Relaxed crystal structures

InBr3 (C2/m), relaxed in r2SCAN+rVV10:
{"group": "C2/m", "cell": {"a": 6.729, "b": 11.648, "c": 6.683, "beta": 109.15}, "sites": [["In", "4g", 0, 0.1665, 0], ["Br", "4i", 0.2321, 0, 0.2477], ["Br", "8j", 0.2474, 0.173, 0.7556]]}

In2TaIF6 (P-3), relaxed in r2SCAN+rVV10:
{"group": "P-3", "cell": {"a": 5.071, "c": 10.053}, "sites": [["I", "1a", 0, 0, 0], ["Ta", "1b", 0, 0, 0.5], ["In", "2d", "2/3", "1/3", 0.1914], ["F", "6g", 0.3014, -0.0069, 0.3887]]}

In2TaBrF6 (P-3), relaxed in r2SCAN+rVV10:
{"group": "P-3", "cell": {"a": 5.075, "c": 9.316}, "sites": [["In", "2d", "1/3", "2/3", 0.3318], ["Ta", "1a", 0, 0, 0], ["Br", "1b", 0, 0, 0.5], ["F", "6g", 0.0035, 0.3068, 0.8802]]}

InTaOCl4 (C2), relaxed in r2SCAN+rVV10:
{"group": "C2", "cell": {"a": 12.138, "b": 3.873, "c": 7.386, "beta": 108.71}, "sites": [["Ta", "2a", 0, 0.05, 0], ["O", "2a", 0, 0.5253, 0], ["In", "2b", 0, 0.5397, 0.5], ["Cl", "4c", 0.1486, 0.0173, 0.3047], ["Cl", "4c", 0.1414, 0.0178, 0.839]]}

InZrCl4F (C2/m), relaxed in r2SCAN+rVV10:
{"group": "C2/m", "cell": {"a": 11.983, "b": 4.161, "c": 7.45, "beta": 109.29}, "sites": [["In", "2a", 0, 0, 0], ["Zr", "2d", 0, 0.5, 0.5], ["Cl", "4i", 0.3465, 0, 0.1875], ["Cl", "4i", 0.3557, 0, 0.6667], ["F", "2c", 0, 0, 0.5]]}

InHfCl4F (C2/m), relaxed in r2SCAN+rVV10:
{"group": "C2/m", "cell": {"a": 12.011, "b": 4.124, "c": 7.448, "beta": 109.34}, "sites": [["In", "2a", 0, 0, 0], ["Hf", "2d", 0, 0.5, 0.5], ["Cl", "4i", 0.3472, 0, 0.1905], ["Cl", "4i", 0.3569, 0, 0.6646], ["F", "2c", 0, 0, 0.5]]}

InHfBr3F2 (Cm), relaxed in r2SCAN+rVV10:
{"group": "Cm", "cell": {"a": 12.24, "b": 4.125, "c": 7.828, "beta": 109.49}, "sites": [["Hf", "2a", 0, 0, 0], ["F", "2a", 0.5005, 0, 0.0015], ["In", "2a", 0.4615, 0, 0.4744], ["Br", "2a", 0.1438, 0, 0.3278], ["Br", "2a", 0.8315, 0, 0.6949], ["Br", "2a", 0.8363, 0, 0.156], ["F", "2a", 0.1098, 0, 0.8767]]}

InZrCl4F (C2/m), relaxed in r2SCAN:
{"group": "C2/m", "cell": {"a": 12.515, "b": 4.171, "c": 7.521, "beta": 108.6}, "sites": [["In", "2a", 0, 0, 0], ["Zr", "2d", 0, 0.5, 0.5], ["Cl", "4i", 0.3536, 0, 0.1931], ["Cl", "4i", 0.3611, 0, 0.6664], ["F", "2c", 0, 0, 0.5]]}

InZrCl4F (C2/m), relaxed in r2SCAN+rVV10:
{"group": "I2/m", "cell": {"a": 7.084, "b": 10.049, "c": 11.261, "beta": 89.89}, "sites": [["Zr", "4g", 0, 0.1749, 0], ["F", "4i", 0.1731, 0, -0.0038], ["Cl", "8j", 0.2576, 0.3282, 0.0018], ["Cl", "8j", 0.9956, 0.1709, 0.2178], ["In", "4i", 0.8513, 0.5, 0.2208]]}

InZrCl4F (Pmmn), relaxed in r2SCAN+rVV10:
{"group": "Pmmn", "origin": 2, "cell": {"a": 11.363, "b": 4.161, "c": 7.425}, "sites": [["Zr", "2a", 0.25, 0.25, 0.1271], ["F", "2b", 0.25, 0.75, 0.1281], ["In", "2b", 0.25, 0.75, 0.6303], ["Cl", "4f", 0.3998, 0.25, 0.3637], ["Cl", "4f", 0.3968, 0.25, 0.8875]]}
